Relaxed structures from a DFT study of AlMe2(OiPr) adsorbed on bare rutile TiO2(110)

They can include metastable forms and reference structures, such as a clean host or a free molecule. Learned potentials proposed many of the starting structures, and made any amorphous part.

A slab (AlC5H25O79Ti36), relaxed in r2SCAN+rVV10 with the first 54 atoms held:
146
Lattice="10.9719 0 0 3.3121 10.4601 0 0 0 34" pbc="T T F"
H 0.693 0.504 5
H 3.074 2.247 5
H 5.455 3.991 5
H 7.835 5.734 5
H 10.216 7.477 5
H 12.597 9.221 5
H 6.201 1.511 5.433
O 2.484 1.582 5.391
O 4.865 3.325 5.391
H 8.581 3.255 5.433
H 10.962 4.998 5.433
O 7.245 5.068 5.391
H 2.371 6.741 5.433
O 9.626 6.812 5.391
H 4.751 8.485 5.433
O 12.007 8.555 5.391
H 7.132 10.228 5.433
O 3.415 10.299 5.391
O 6.676 0.872 6.001
O 9.057 2.615 6.001
O 11.438 4.358 6.001
O 2.846 6.102 6.001
O 5.227 7.845 6.001
O 7.608 9.588 6.001
Ti 0 0 7.27
Ti 5.486 0 7.27
O 9.032 0.152 7.27
O 4.321 1.591 7.27
Ti 2.381 1.743 7.27
Ti 7.867 1.743 7.27
O 11.413 1.895 7.27
O 6.701 3.335 7.27
Ti 4.761 3.487 7.27
Ti 10.247 3.487 7.27
O 2.821 3.639 7.27
O 9.082 5.078 7.27
Ti 1.656 5.23 7.27
Ti 7.142 5.23 7.27
O 5.202 5.382 7.27
O 11.463 6.821 7.27
Ti 4.037 6.973 7.27
Ti 9.523 6.973 7.27
O 7.583 7.125 7.27
O 2.871 8.565 7.27
Ti 6.417 8.717 7.27
Ti 11.903 8.717 7.27
O 9.963 8.869 7.27
O 5.252 10.308 7.27
O 6.676 0.872 8.538
O 9.057 2.615 8.538
O 11.438 4.358 8.538
O 2.846 6.102 8.538
O 5.227 7.845 8.538
O 7.608 9.588 8.538
O 2.406 1.724 9.294
O 4.788 3.466 9.305
O 7.169 5.212 9.296
O 9.565 6.967 9.305
O 11.925 8.702 9.322
O 3.319 10.427 9.302
Ti 1.183 0.823 10.412
Ti 8.397 6.107 10.418
O 8.64 0.702 10.549
O 11.022 2.439 10.524
Ti 3.594 2.583 10.463
O 2.434 4.171 10.524
Ti 5.993 4.337 10.463
O 4.821 5.918 10.525
O 7.194 7.669 10.528
O 9.565 9.415 10.549
O 4.738 1.024 10.565
O 7.124 2.772 10.563
Ti 11.458 4.337 10.629
O 9.509 4.514 10.562
O 11.888 6.244 10.574
Ti 5.253 7.822 10.639
Ti 10.801 7.859 10.573
O 3.305 7.993 10.579
Ti 13.07 9.516 10.572
O 5.67 9.737 10.565
Ti 6.703 0.843 10.669
Ti 9.083 2.586 10.66
Ti 2.879 6.066 10.677
Ti 7.633 9.563 10.665
O 0.012 0.033 11.827
O 2.39 1.741 11.835
O 4.775 3.481 11.84
O 7.153 5.229 11.838
O 9.508 6.979 11.838
O 11.92 8.702 11.868
O 6.699 0.845 12.524
O 9.091 2.587 12.524
O 11.485 4.317 12.512
O 2.905 6.027 12.518
O 5.271 7.784 12.518
O 7.634 9.551 12.531
Ti 2.394 1.716 13.618
Ti 4.791 3.455 13.63
Ti 7.171 5.215 13.622
Ti 9.538 6.975 13.625
Ti 3.318 10.448 13.612
O 2.939 8.586 13.813
O 4.31 1.608 13.941
O 6.698 3.356 13.938
Ti 1.641 5.14 13.917
O 9.074 5.096 13.941
O 11.432 6.78 13.861
Ti 4.127 6.964 13.927
O 5.246 10.326 13.934
O 9.085 0.078 13.985
Ti 7.884 1.718 13.978
O 11.467 1.839 13.967
Ti 10.241 3.449 13.986
O 2.883 3.588 13.984
O 5.24 5.314 13.989
O 7.627 7.064 13.977
Ti 11.982 8.627 14.041
Ti 6.459 8.714 13.994
O 10.024 8.8 14.014
Ti 8.824 10.436 13.987
O 11.47 4.328 15.03
O 5.236 7.823 15.043
O 6.673 0.887 15.058
O 9.069 2.588 15.065
O 2.77 6.208 15.098
O 7.63 9.576 15.072
O 12.234 8.408 15.958
H 11.052 10.067 16.237
H 10.13 0.318 16.378
Al 2.192 6.909 16.697
C 11.756 9.495 16.839
H 10.873 5.728 17.178
C 12.908 10.389 17.248
H 4.318 8.3 17.355
H 12.224 4.688 17.557
C 11.884 5.727 17.594
H 10.22 8.238 17.699
H 9.198 0.796 17.778
C 3.723 7.487 17.772
H 4.406 6.636 17.887
H 13.61 9.869 17.897
C 11.01 8.916 18.022
H 10.551 9.738 18.575
H 11.804 5.998 18.651
H 11.677 8.383 18.701
H 3.418 7.771 18.785

A slab (AlC5H25O79Ti36), relaxed in r2SCAN+rVV10 with the first 54 atoms held:
146
Lattice="10.9719 0 0 3.3121 10.4601 0 0 0 34" pbc="T T F"
H 0.693 0.504 5
H 3.074 2.247 5
H 5.455 3.991 5
H 7.835 5.734 5
H 10.216 7.477 5
H 12.597 9.221 5
H 6.201 1.511 5.433
O 2.484 1.582 5.391
O 4.865 3.325 5.391
H 8.581 3.255 5.433
H 10.962 4.998 5.433
O 7.245 5.068 5.391
H 2.371 6.741 5.433
O 9.626 6.812 5.391
H 4.751 8.485 5.433
O 12.007 8.555 5.391
H 7.132 10.228 5.433
O 3.415 10.299 5.391
O 6.676 0.872 6.001
O 9.057 2.615 6.001
O 11.438 4.358 6.001
O 2.846 6.102 6.001
O 5.227 7.845 6.001
O 7.608 9.588 6.001
Ti 0 0 7.27
Ti 5.486 0 7.27
O 9.032 0.152 7.27
O 4.321 1.591 7.27
Ti 2.381 1.743 7.27
Ti 7.867 1.743 7.27
O 11.413 1.895 7.27
O 6.701 3.335 7.27
Ti 4.761 3.487 7.27
Ti 10.247 3.487 7.27
O 2.821 3.639 7.27
O 9.082 5.078 7.27
Ti 1.656 5.23 7.27
Ti 7.142 5.23 7.27
O 5.202 5.382 7.27
O 11.463 6.821 7.27
Ti 4.037 6.973 7.27
Ti 9.523 6.973 7.27
O 7.583 7.125 7.27
O 2.871 8.565 7.27
Ti 6.417 8.717 7.27
Ti 11.903 8.717 7.27
O 9.963 8.869 7.27
O 5.252 10.308 7.27
O 6.676 0.872 8.538
O 9.057 2.615 8.538
O 11.438 4.358 8.538
O 2.846 6.102 8.538
O 5.227 7.845 8.538
O 7.608 9.588 8.538
O 2.387 1.71 9.313
O 4.767 3.459 9.29
O 7.162 5.216 9.291
O 9.546 6.958 9.292
O 11.951 8.719 9.298
O 3.347 10.449 9.325
Ti 5.922 4.324 10.406
Ti 10.763 7.87 10.425
O 8.642 0.703 10.548
Ti 3.51 2.528 10.527
O 11.012 2.452 10.532
O 7.127 2.772 10.546
O 2.421 4.192 10.53
O 9.505 4.522 10.542
O 4.805 5.918 10.533
Ti 8.36 6.078 10.45
O 11.88 6.247 10.549
O 7.198 7.663 10.53
O 9.585 9.412 10.533
Ti 13.193 9.63 10.489
O 4.749 1.015 10.569
Ti 9.077 2.589 10.62
Ti 11.475 4.342 10.554
O 3.3 7.995 10.587
O 5.684 9.726 10.593
Ti 1.249 0.876 10.67
Ti 6.687 0.872 10.656
Ti 2.859 6.093 10.687
Ti 5.249 7.826 10.666
Ti 7.629 9.56 10.661
O 2.389 1.762 11.844
O 4.784 3.495 11.822
O 7.152 5.228 11.83
O 9.531 6.969 11.827
O 11.906 8.669 11.822
O 0.009 0.012 11.909
O 6.705 0.872 12.519
O 9.095 2.619 12.506
O 11.466 4.319 12.502
O 2.868 6.054 12.542
O 5.271 7.781 12.527
O 7.667 9.537 12.525
Ti 4.79 3.451 13.595
Ti 7.144 5.213 13.604
Ti 9.543 6.979 13.605
Ti 11.905 8.708 13.601
Ti 10.257 3.613 13.744
O 9.022 0.077 13.789
Ti 3.361 10.319 13.844
O 4.393 1.616 13.893
O 6.727 3.355 13.942
O 9.07 5.091 13.928
O 11.431 6.812 13.934
O 2.854 8.536 13.903
O 10.003 8.806 13.944
O 5.257 10.309 13.878
Ti 7.871 1.691 13.957
O 2.912 3.595 13.982
Ti 1.685 5.213 14.026
O 5.26 5.313 13.976
Ti 4.088 6.906 13.988
O 7.638 7.055 13.988
Ti 6.447 8.68 13.978
Ti 8.813 10.424 13.972
Ti 2.479 1.713 14.147
O 11.46 1.862 14.252
O 11.419 4.31 15.029
O 6.735 0.834 15.056
O 9.168 2.521 15.084
O 2.861 6.094 15.09
O 5.238 7.833 15.055
O 7.62 9.591 15.054
O 10.688 0.109 15.873
Al 10.626 1.914 15.94
H 12.574 8.098 15.982
H 11.493 9.569 16.068
C 2.688 1.648 16.228
H 3.748 1.497 16.436
H 2.138 0.804 16.65
C 12.254 8.964 16.571
H 2.361 2.586 16.684
H 3.965 8.257 16.938
C 13.446 9.81 16.985
H 11.779 8.553 17.465
C 3.569 8.995 17.636
H 9.774 0.102 17.7
C 10.831 2.621 17.733
H 11.277 3.617 17.712
H 4.387 9.637 17.963
H 9.846 2.724 18.199
H 11.443 1.993 18.383
H 3.17 8.475 18.509

A slab (AlC5H25O79Ti36), relaxed in r2SCAN+rVV10 with the first 54 atoms held:
146
Lattice="10.9719 0 0 3.3121 10.4601 0 0 0 34" pbc="T T F"
H 0.693 0.504 5
H 3.074 2.247 5
H 5.455 3.991 5
H 7.835 5.734 5
H 10.216 7.477 5
H 12.597 9.221 5
H 6.201 1.511 5.433
O 2.484 1.582 5.391
O 4.865 3.325 5.391
H 8.581 3.255 5.433
H 10.962 4.998 5.433
O 7.245 5.068 5.391
H 2.371 6.741 5.433
O 9.626 6.812 5.391
H 4.751 8.485 5.433
O 12.007 8.555 5.391
H 7.132 10.228 5.433
O 3.415 10.299 5.391
O 6.676 0.872 6.001
O 9.057 2.615 6.001
O 11.438 4.358 6.001
O 2.846 6.102 6.001
O 5.227 7.845 6.001
O 7.608 9.588 6.001
Ti 0 0 7.27
Ti 5.486 0 7.27
O 9.032 0.152 7.27
O 4.321 1.591 7.27
Ti 2.381 1.743 7.27
Ti 7.867 1.743 7.27
O 11.413 1.895 7.27
O 6.701 3.335 7.27
Ti 4.761 3.487 7.27
Ti 10.247 3.487 7.27
O 2.821 3.639 7.27
O 9.082 5.078 7.27
Ti 1.656 5.23 7.27
Ti 7.142 5.23 7.27
O 5.202 5.382 7.27
O 11.463 6.821 7.27
Ti 4.037 6.973 7.27
Ti 9.523 6.973 7.27
O 7.583 7.125 7.27
O 2.871 8.565 7.27
Ti 6.417 8.717 7.27
Ti 11.903 8.717 7.27
O 9.963 8.869 7.27
O 5.252 10.308 7.27
O 6.676 0.872 8.538
O 9.057 2.615 8.538
O 11.438 4.358 8.538
O 2.846 6.102 8.538
O 5.227 7.845 8.538
O 7.608 9.588 8.538
O 2.408 1.726 9.295
O 4.803 3.482 9.303
O 7.165 5.215 9.322
O 9.53 6.943 9.303
O 11.926 8.697 9.295
O 3.338 10.44 9.304
Ti 3.637 2.624 10.413
Ti 10.7 7.797 10.413
O 8.644 0.684 10.525
Ti 1.23 0.855 10.462
O 11.033 2.433 10.525
O 2.432 4.182 10.529
O 4.804 5.93 10.548
O 7.191 7.678 10.548
O 9.573 9.412 10.528
Ti 13.114 9.558 10.461
Ti 6.696 0.853 10.63
O 4.748 1.028 10.562
O 7.127 2.756 10.574
Ti 11.46 4.34 10.63
Ti 6.045 4.379 10.581
O 9.515 4.505 10.574
Ti 8.301 6.03 10.581
O 11.881 6.251 10.562
O 3.289 7.999 10.562
O 5.675 9.747 10.562
Ti 9.088 2.583 10.676
Ti 2.873 6.077 10.661
Ti 5.252 7.821 10.662
Ti 7.633 9.563 10.661
O 2.394 1.74 11.837
O 4.75 3.49 11.836
O 9.537 6.995 11.836
O 11.915 8.713 11.837
O 3.325 10.456 11.839
O 7.158 5.223 11.866
O 6.723 0.832 12.515
O 9.116 2.546 12.517
O 11.472 4.308 12.515
O 2.873 6.068 12.527
O 5.25 7.824 12.521
O 7.642 9.56 12.526
Ti 2.414 1.731 13.619
Ti 4.79 3.481 13.621
Ti 9.531 6.953 13.621
Ti 11.917 8.69 13.619
Ti 3.335 10.441 13.627
O 4.317 1.61 13.94
Ti 7.848 1.663 13.915
O 6.68 3.302 13.869
Ti 10.34 3.489 13.916
O 9.131 5.096 13.869
O 11.457 6.839 13.94
O 2.864 8.585 13.943
O 5.246 10.33 13.942
O 9.091 0.101 13.98
O 11.455 1.832 13.98
O 2.873 3.578 13.97
Ti 1.707 5.226 13.991
O 5.262 5.315 14.007
Ti 4.059 6.967 13.975
O 7.64 7.056 14.007
Ti 6.428 8.702 13.974
O 10.017 8.81 13.969
Ti 8.798 10.419 13.99
Ti 7.194 5.172 14.125
O 6.709 0.848 15.036
O 11.46 4.328 15.037
O 9.003 2.699 15.097
O 2.873 6.096 15.065
O 5.238 7.842 15.054
O 7.616 9.57 15.065
O 7.405 4.886 16.017
H 4.923 6.074 16.618
H 7.033 7.614 16.614
Al 8.471 3.421 16.683
H 6.253 2.155 17.23
H 5.095 4.414 17.237
H 10.355 5.142 17.244
H 8.563 6.943 17.227
C 6.923 5.55 17.252
C 7.479 6.95 17.348
C 5.421 5.449 17.353
H 7.649 1.228 17.711
C 7.25 2.246 17.666
H 10.81 3.525 17.71
C 9.963 4.217 17.673
H 7.36 4.954 18.062
H 5.112 5.786 18.345
H 7.257 7.348 18.34
H 7.13 2.582 18.702
H 9.681 4.424 18.711

A slab (AlC5H25O79Ti36), relaxed in r2SCAN+rVV10 with the first 54 atoms held:
146
Lattice="10.9719 0 0 3.3121 10.4601 0 0 0 34" pbc="T T F"
H 0.693 0.504 5
H 3.074 2.247 5
H 5.455 3.991 5
H 7.835 5.734 5
H 10.216 7.477 5
H 12.597 9.221 5
H 6.201 1.511 5.433
O 2.484 1.582 5.391
O 4.865 3.325 5.391
H 8.581 3.255 5.433
H 10.962 4.998 5.433
O 7.245 5.068 5.391
H 2.371 6.741 5.433
O 9.626 6.812 5.391
H 4.751 8.485 5.433
O 12.007 8.555 5.391
H 7.132 10.228 5.433
O 3.415 10.299 5.391
O 6.676 0.872 6.001
O 9.057 2.615 6.001
O 11.438 4.358 6.001
O 2.846 6.102 6.001
O 5.227 7.845 6.001
O 7.608 9.588 6.001
Ti 0 0 7.27
Ti 5.486 0 7.27
O 9.032 0.152 7.27
O 4.321 1.591 7.27
Ti 2.381 1.743 7.27
Ti 7.867 1.743 7.27
O 11.413 1.895 7.27
O 6.701 3.335 7.27
Ti 4.761 3.487 7.27
Ti 10.247 3.487 7.27
O 2.821 3.639 7.27
O 9.082 5.078 7.27
Ti 1.656 5.23 7.27
Ti 7.142 5.23 7.27
O 5.202 5.382 7.27
O 11.463 6.821 7.27
Ti 4.037 6.973 7.27
Ti 9.523 6.973 7.27
O 7.583 7.125 7.27
O 2.871 8.565 7.27
Ti 6.417 8.717 7.27
Ti 11.903 8.717 7.27
O 9.963 8.869 7.27
O 5.252 10.308 7.27
O 6.676 0.872 8.538
O 9.057 2.615 8.538
O 11.438 4.358 8.538
O 2.846 6.102 8.538
O 5.227 7.845 8.538
O 7.608 9.588 8.538
O 2.428 1.74 9.3
O 4.802 3.477 9.329
O 7.151 5.198 9.326
O 9.531 6.943 9.299
O 11.928 8.7 9.297
O 3.335 10.44 9.294
Ti 1.244 0.87 10.417
Ti 10.72 7.81 10.434
O 8.647 0.684 10.53
O 11.034 2.434 10.523
Ti 3.652 2.634 10.511
O 2.432 4.181 10.541
O 4.81 5.93 10.536
Ti 8.315 6.043 10.47
O 7.192 7.669 10.54
O 9.575 9.402 10.529
Ti 13.13 9.559 10.459
O 4.748 1.024 10.579
O 7.131 2.764 10.596
Ti 5.97 4.313 10.604
O 9.499 4.507 10.577
Ti 2.874 6.074 10.637
O 11.885 6.257 10.552
Ti 5.262 7.815 10.644
O 3.292 8.003 10.551
O 5.675 9.74 10.554
Ti 6.706 0.839 10.672
Ti 9.089 2.581 10.67
Ti 11.458 4.34 10.666
Ti 7.626 9.572 10.676
O 2.381 1.711 11.821
O 9.55 6.983 11.823
O 11.917 8.71 11.836
O 3.327 10.452 11.835
O 4.765 3.494 11.889
O 7.14 5.257 11.891
O 6.719 0.8 12.522
O 9.127 2.547 12.516
O 11.471 4.324 12.512
O 2.889 6.088 12.504
O 5.247 7.809 12.514
O 7.64 9.552 12.529
Ti 2.381 1.708 13.597
Ti 9.559 6.954 13.601
Ti 11.921 8.696 13.62
Ti 3.335 10.442 13.616
O 6.736 3.338 13.801
Ti 7.242 5.171 13.758
O 4.29 1.556 13.92
Ti 4.777 3.359 13.864
O 2.83 3.542 13.872
O 9.141 5.095 13.864
O 11.482 6.842 13.936
Ti 4.018 7.012 13.901
O 7.679 7.08 13.931
O 5.234 10.298 13.944
O 9.089 0.083 13.982
Ti 7.903 1.711 13.978
O 11.465 1.819 13.976
Ti 10.301 3.444 13.981
Ti 1.691 5.199 13.977
O 2.866 8.582 13.959
Ti 6.453 8.678 14.003
O 10.033 8.806 13.986
Ti 8.848 10.396 13.994
O 5.271 5.344 14.164
O 2.911 6.049 15.029
O 6.675 0.887 15.057
O 9.068 2.622 15.051
O 11.475 4.332 15.057
O 5.264 7.769 15.053
O 7.632 9.561 15.075
O 4.818 3.545 15.836
H 8.166 4.57 15.906
Al 5.376 5.291 16.058
H 4.321 1.618 16.304
C 7.374 5.21 16.299
H 7.793 6.195 16.517
H 2.294 3.086 16.552
C 4.386 2.573 16.831
H 7.195 4.734 17.275
C 3.02 2.964 17.359
H 6.409 2.206 17.462
H 3.544 6.359 17.529
C 4.618 6.187 17.612
H 5.1 7.161 17.737
C 5.444 2.452 17.906
H 3.067 3.906 17.907
H 2.656 2.188 18.035
H 5.528 3.375 18.484
H 4.798 5.621 18.532
H 5.17 1.65 18.594

A slab (AlC5H25O79Ti36), relaxed in r2SCAN+rVV10 with the first 54 atoms held:
146
Lattice="10.9719 0 0 3.3121 10.4601 0 0 0 34" pbc="T T F"
H 0.693 0.504 5
H 3.074 2.247 5
H 5.455 3.991 5
H 7.835 5.734 5
H 10.216 7.477 5
H 12.597 9.221 5
H 6.201 1.511 5.433
O 2.484 1.582 5.391
O 4.865 3.325 5.391
H 8.581 3.255 5.433
H 10.962 4.998 5.433
O 7.245 5.068 5.391
H 2.371 6.741 5.433
O 9.626 6.812 5.391
H 4.751 8.485 5.433
O 12.007 8.555 5.391
H 7.132 10.228 5.433
O 3.415 10.299 5.391
O 6.676 0.872 6.001
O 9.057 2.615 6.001
O 11.438 4.358 6.001
O 2.846 6.102 6.001
O 5.227 7.845 6.001
O 7.608 9.588 6.001
Ti 0 0 7.27
Ti 5.486 0 7.27
O 9.032 0.152 7.27
O 4.321 1.591 7.27
Ti 2.381 1.743 7.27
Ti 7.867 1.743 7.27
O 11.413 1.895 7.27
O 6.701 3.335 7.27
Ti 4.761 3.487 7.27
Ti 10.247 3.487 7.27
O 2.821 3.639 7.27
O 9.082 5.078 7.27
Ti 1.656 5.23 7.27
Ti 7.142 5.23 7.27
O 5.202 5.382 7.27
O 11.463 6.821 7.27
Ti 4.037 6.973 7.27
Ti 9.523 6.973 7.27
O 7.583 7.125 7.27
O 2.871 8.565 7.27
Ti 6.417 8.717 7.27
Ti 11.903 8.717 7.27
O 9.963 8.869 7.27
O 5.252 10.308 7.27
O 6.676 0.872 8.538
O 9.057 2.615 8.538
O 11.438 4.358 8.538
O 2.846 6.102 8.538
O 5.227 7.845 8.538
O 7.608 9.588 8.538
O 2.385 1.711 9.313
O 4.766 3.46 9.291
O 7.161 5.217 9.291
O 9.546 6.959 9.292
O 11.951 8.719 9.298
O 3.346 10.449 9.325
Ti 5.92 4.327 10.406
Ti 10.757 7.877 10.425
O 8.641 0.704 10.549
Ti 3.51 2.529 10.527
O 11.011 2.453 10.532
O 7.126 2.772 10.546
O 2.42 4.193 10.531
O 9.504 4.523 10.541
O 4.805 5.918 10.534
Ti 8.36 6.077 10.45
O 11.879 6.247 10.549
O 7.198 7.664 10.531
O 9.585 9.412 10.533
Ti 13.193 9.629 10.488
O 4.748 1.016 10.567
Ti 9.078 2.588 10.619
Ti 11.475 4.348 10.554
O 3.299 7.996 10.587
O 5.684 9.726 10.593
Ti 1.245 0.881 10.671
Ti 6.687 0.878 10.655
Ti 2.857 6.094 10.687
Ti 5.25 7.828 10.665
Ti 7.625 9.563 10.66
O 2.389 1.763 11.844
O 4.784 3.495 11.823
O 7.151 5.228 11.83
O 9.531 6.969 11.828
O 11.905 8.669 11.822
O 0.008 0.013 11.91
O 6.703 0.873 12.519
O 9.093 2.621 12.506
O 11.464 4.32 12.502
O 2.866 6.055 12.542
O 5.27 7.782 12.527
O 7.665 9.539 12.525
Ti 4.787 3.452 13.595
Ti 7.142 5.213 13.604
Ti 9.54 6.98 13.605
Ti 11.902 8.708 13.601
Ti 10.253 3.612 13.743
O 9.02 0.078 13.79
Ti 3.357 10.32 13.844
O 4.39 1.617 13.894
O 6.725 3.355 13.942
O 9.068 5.091 13.93
O 11.428 6.813 13.935
O 2.852 8.536 13.903
O 10.001 8.807 13.944
O 5.255 10.31 13.88
Ti 7.868 1.69 13.957
O 2.909 3.595 13.982
Ti 1.681 5.211 14.026
O 5.258 5.314 13.976
Ti 4.085 6.905 13.987
O 7.636 7.055 13.987
Ti 6.444 8.679 13.977
Ti 8.809 10.424 13.971
Ti 2.476 1.712 14.149
O 11.458 1.863 14.251
O 11.415 4.309 15.029
O 6.732 0.835 15.056
O 9.166 2.522 15.084
O 2.859 6.093 15.091
O 5.236 7.833 15.054
O 7.617 9.592 15.054
O 10.689 0.111 15.875
Al 10.624 1.915 15.94
H 12.589 8.092 15.991
H 11.501 9.556 16.076
C 2.686 1.651 16.23
H 3.748 1.505 16.438
C 12.265 8.957 16.579
H 2.141 0.804 16.652
H 2.355 2.587 16.689
H 3.991 8.276 16.939
C 13.453 9.811 16.99
H 11.795 8.546 17.475
C 3.581 9.002 17.641
H 9.781 0.103 17.703
C 10.832 2.622 17.733
H 11.304 3.606 17.712
H 4.39 9.65 17.979
H 9.847 2.754 18.192
H 11.423 1.982 18.391
H 3.183 8.469 18.507

A slab (AlC5H25O79Ti36), relaxed in r2SCAN+rVV10 with the first 54 atoms held:
146
Lattice="10.9719 0 0 3.3121 10.4601 0 0 0 34" pbc="T T F"
H 0.693 0.504 5
H 3.074 2.247 5
H 5.455 3.991 5
H 7.835 5.734 5
H 10.216 7.477 5
H 12.597 9.221 5
H 6.201 1.511 5.433
O 2.484 1.582 5.391
O 4.865 3.325 5.391
H 8.581 3.255 5.433
H 10.962 4.998 5.433
O 7.245 5.068 5.391
H 2.371 6.741 5.433
O 9.626 6.812 5.391
H 4.751 8.485 5.433
O 12.007 8.555 5.391
H 7.132 10.228 5.433
O 3.415 10.299 5.391
O 6.676 0.872 6.001
O 9.057 2.615 6.001
O 11.438 4.358 6.001
O 2.846 6.102 6.001
O 5.227 7.845 6.001
O 7.608 9.588 6.001
Ti 0 0 7.27
Ti 5.486 0 7.27
O 9.032 0.152 7.27
O 4.321 1.591 7.27
Ti 2.381 1.743 7.27
Ti 7.867 1.743 7.27
O 11.413 1.895 7.27
O 6.701 3.335 7.27
Ti 4.761 3.487 7.27
Ti 10.247 3.487 7.27
O 2.821 3.639 7.27
O 9.082 5.078 7.27
Ti 1.656 5.23 7.27
Ti 7.142 5.23 7.27
O 5.202 5.382 7.27
O 11.463 6.821 7.27
Ti 4.037 6.973 7.27
Ti 9.523 6.973 7.27
O 7.583 7.125 7.27
O 2.871 8.565 7.27
Ti 6.417 8.717 7.27
Ti 11.903 8.717 7.27
O 9.963 8.869 7.27
O 5.252 10.308 7.27
O 6.676 0.872 8.538
O 9.057 2.615 8.538
O 11.438 4.358 8.538
O 2.846 6.102 8.538
O 5.227 7.845 8.538
O 7.608 9.588 8.538
O 2.406 1.725 9.322
O 4.776 3.457 9.305
O 7.172 5.219 9.293
O 9.544 6.958 9.294
O 11.912 8.691 9.284
O 3.355 10.458 9.294
Ti 5.998 4.355 10.389
Ti 13.086 9.573 10.37
O 8.647 0.701 10.532
Ti 1.238 0.87 10.521
Ti 3.572 2.584 10.53
O 2.433 4.183 10.519
O 4.811 5.928 10.526
Ti 2.873 6.096 10.546
O 7.176 7.669 10.547
O 3.288 7.984 10.547
O 9.572 9.426 10.543
O 4.748 1.028 10.586
O 11.023 2.437 10.552
O 7.124 2.768 10.569
Ti 11.455 4.334 10.626
O 9.516 4.5 10.557
Ti 8.412 6.144 10.564
O 11.902 6.251 10.556
Ti 10.669 7.781 10.564
O 5.673 9.742 10.585
Ti 6.698 0.85 10.663
Ti 9.069 2.613 10.666
Ti 5.243 7.828 10.688
Ti 7.631 9.57 10.674
O 4.758 3.521 11.849
O 7.158 5.209 11.839
O 9.535 6.968 11.804
O 11.922 8.726 11.822
O 3.308 10.418 11.806
O 2.401 1.754 11.886
O 6.735 0.84 12.534
O 9.083 2.616 12.538
O 11.482 4.337 12.516
O 2.89 6.053 12.498
O 5.246 7.801 12.545
O 7.638 9.539 12.531
Ti 4.814 3.491 13.62
Ti 7.206 5.189 13.614
Ti 11.904 8.718 13.597
Ti 14.265 10.434 13.576
Ti 12.633 5.368 13.727
Ti 2.453 1.57 13.809
O 11.416 1.801 13.83
O 4.362 1.61 13.854
O 11.469 6.839 13.912
O 2.84 8.565 13.939
O 5.221 10.269 13.906
O 9.072 0.094 13.954
Ti 7.87 1.712 13.999
O 6.701 3.346 13.962
Ti 10.276 3.406 13.974
O 9.102 5.064 13.975
O 5.283 5.331 13.976
Ti 4.069 6.953 14.03
O 7.61 7.035 14.003
Ti 6.464 8.643 13.994
O 10.032 8.826 13.997
Ti 8.832 10.425 13.981
O 2.938 3.617 14.191
Ti 9.525 6.948 14.214
O 2.822 6.055 15.018
O 6.686 0.864 15.074
O 9.116 2.579 15.07
O 11.613 4.231 15.102
O 5.239 7.839 15.095
O 7.605 9.591 15.059
O 2.253 1.839 15.81
Al 2.146 3.646 15.887
C 9.57 6.966 16.28
H 5.033 10.378 16.279
H 10.604 7.05 16.624
H 8.992 7.836 16.603
H 10.736 1.438 16.693
H 9.13 6.049 16.677
C 1.857 0.863 16.813
H 3.904 0.414 17.288
C 0.544 1.288 17.443
H 3.901 4.314 17.595
C 2.808 4.381 17.55
H 2.553 5.439 17.631
C 2.987 0.696 17.806
H 11.635 2.219 18.004
H 0.204 0.523 18.143
H 3.157 1.619 18.363
H 2.424 3.869 18.435
H 6.049 10.366 18.516
